Relaxed surfaces of SiO2 (P3221)

Miller indices refer to the conventional cell with roughly a = 4.9 Å, c = 5.4 Å. A slab's termination, or an adsorbate's site, needn't be the most stable one. Unless it was free, the lattice is the bulk crystal's, which may come from another functional.

A (20-21) slab (36 O and 18 Si atoms), relaxed in r2SCAN+rVV10 with the first 20 atoms held:
54
Lattice="4.8692 0 0 2.4346 11.5512 0 0 0 25.5409" pbc="T T F"
O 0.76 1.035 10.786
O 5.629 4.23 10.829
O 3.759 6.12 10.92
O 2.784 8.547 11.267
Si 6.174 9.187 11.276
Si 4.694 5.135 11.789
Si 1.305 1.084 12.302
O 2.784 1.723 12.311
O 3.759 4.151 12.658
O 5.629 6.041 12.749
O 5.629 9.236 12.792
O 3.759 11.125 12.882
O 5.219 2.002 13.23
Si 3.739 2.642 13.239
Si 4.694 10.141 13.752
Si 1.305 6.089 14.265
O 2.784 6.729 14.274
O 3.759 9.157 14.621
O 5.629 11.047 14.712
O 3.195 2.69 14.755
O 2.617 6.221 6.466
O 2.856 1.865 7.314
Si 2.285 6.573 7.893
Si 2.616 0.531 8.281
O 5.069 3.358 8.353
O 6.162 10.966 8.356
Si 3.586 2.766 8.471
O 1.119 0.141 8.584
O 5.945 5.892 8.758
O 3.118 7.559 8.845
O 2.67 3.937 9.051
Si 1.124 4.346 9.261
O 3.525 1.468 9.536
Si 4.712 0.148 9.686
Si 3.726 7.633 10.349
O 5.187 8.316 10.332
O 6.431 10.689 10.771
O 1.562 4.588 14.77
O 5.187 6.96 15.208
Si 3.726 7.644 15.192
Si 2.277 3.577 15.855
O 1.09 2.257 16.005
Si 5.993 10.93 16.28
O 2.67 11.339 16.49
O 3.118 7.718 16.696
O 5.945 9.384 16.783
O 3.554 3.584 16.957
Si 1.151 0.959 17.07
O 2.634 0.368 17.188
O 1.293 4.31 17.185
Si 5.051 3.195 17.26
Si 2.285 8.704 17.648
O 0.422 1.86 18.227
O 2.617 9.055 19.074

A (03-31) slab (48 O and 24 Si atoms), relaxed in r2SCAN+rVV10 with the first 28 atoms held:
72
Lattice="4.8692 0 0 -2.4346 16.6731 0 0 0 23.818" pbc="T T F"
O 1.325 4.151 9.947
Si 2.26 9.069 9.869
Si -1.13 16.5 9.949
O 3.195 10.366 10.112
O 0.35 1.115 10.158
O 0.35 11.821 10.94
O 3.195 2.57 10.986
Si 1.305 13.109 11.149
Si 2.26 3.867 11.229
O 1.325 8.785 11.151
Si -1.13 11.298 11.309
O -1.11 15.622 11.307
O 3.195 5.164 11.472
O 2.784 12.586 11.518
O 0.35 6.619 12.3
O 0.76 14.041 12.346
O 1.325 3.583 12.511
Si 1.305 7.907 12.509
Si -0.175 15.338 12.589
Si 3.739 6.096 12.669
O -1.11 10.42 12.667
O 0.76 16.635 12.832
O 2.784 7.384 12.878
O 0.35 1.416 13.66
O 0.76 8.839 13.706
Si 1.305 2.705 13.869
Si -0.175 10.136 13.949
O -1.11 15.054 13.871
O 1.408 10.875 6.921
O 1.198 1.445 7.15
O 2.136 13.406 7.093
O -0.468 8.293 7.241
O -1.013 10.786 7.199
O 0.924 4.191 7.429
Si 0.253 9.832 7.509
Si 2.639 11.827 7.473
Si 0.439 2.666 7.618
O 2.894 5.849 8.073
Si -0.9 7.106 8.335
O 3.933 2.609 8.471
Si 1.482 5.177 8.607
Si 2.496 13.98 8.633
O 0.46 6.398 8.835
O 1.099 9.391 8.81
O -1.616 15.407 8.806
O -1.639 12.517 8.895
O 2.771 0.383 9.57
O 3.24 7.849 9.564
Si 3.74 1.644 9.787
O 1.309 13.992 9.769
Si 3.74 0.887 14.031
O 3.744 5.213 14.049
O 2.771 2.148 14.248
O 0.805 11.356 14.254
O 0.795 6.688 14.923
O 0.819 3.798 15.012
O -1.335 9.814 15.008
O 2.895 12.807 14.983
Si 0.061 5.225 15.185
Si -0.952 14.028 15.211
O 1.498 16.596 15.347
Si 1.534 12.099 15.483
O 0.46 13.356 15.745
Si -1.996 16.539 16.2
Si 0.205 7.378 16.345
Si 2.687 9.373 16.309
O -1.51 15.014 16.389
O 1.422 8.419 16.619
O 1.967 10.912 16.577
O 1.198 1.087 16.668
O -0.299 5.799 16.725
O -1.027 8.33 16.897

A (11-22) slab (36 O and 18 Si atoms), relaxed in r2SCAN+rVV10 with the first 22 atoms held:
54
Lattice="7.254 0 0 0 8.4337 0 0 0 25.8322" pbc="T T F"
O 1.397 0.563 11.254
O 0.578 3.048 11.273
Si 4.438 2.26 11.458
O 5.248 3.654 11.456
Si 6.76 4.217 11.564
O 2.561 5.949 11.754
Si 1.476 1.957 12.06
O 3.001 2.485 12.153
O 5.309 1.169 12.274
O 7.017 4.78 13.058
O 6.198 7.265 13.078
Si 2.804 6.477 13.263
O 3.614 7.871 13.261
Si 5.126 0 13.369
O 0.927 1.732 13.558
Si 7.096 6.174 13.864
O 1.367 6.702 13.957
O 3.675 5.386 14.078
O 5.383 0.563 14.863
O 4.563 3.048 14.883
Si 1.17 2.26 15.067
O 1.98 3.654 15.066
O 6.173 1.732 7.518
O 1.339 3.535 7.608
O 3.922 3.177 7.795
Si 0.247 2.497 8.2
O 3.138 5.697 8.221
Si 2.715 4.157 8.293
Si 5.127 2.48 8.578
O 1.136 1.266 8.792
O 6.424 3.388 9.115
O 1.778 7.12 9.59
Si 0.992 0.027 9.81
O 6.625 8.069 9.821
O 4.455 1.756 9.891
O 2.55 4.254 9.94
Si 2.834 5.923 10.035
O 4.393 6.62 10.225
Si 5.919 6.747 10.275
O 6.877 5.56 10.634
Si 3.502 4.264 15.228
O 6.857 6.643 15.437
Si 5.509 2.02 15.645
O 1.401 0.735 15.747
O 6.967 2.669 15.679
Si 0.764 7.673 16.211
O 3.747 4.877 16.667
O 1.98 6.779 16.664
O 5.024 1.468 17.117
Si 5.405 8.352 17.31
O 6.962 8.135 17.414
O 4.349 7.268 17.513
Si 3.112 6.072 17.664
O 2.737 5.719 19.087
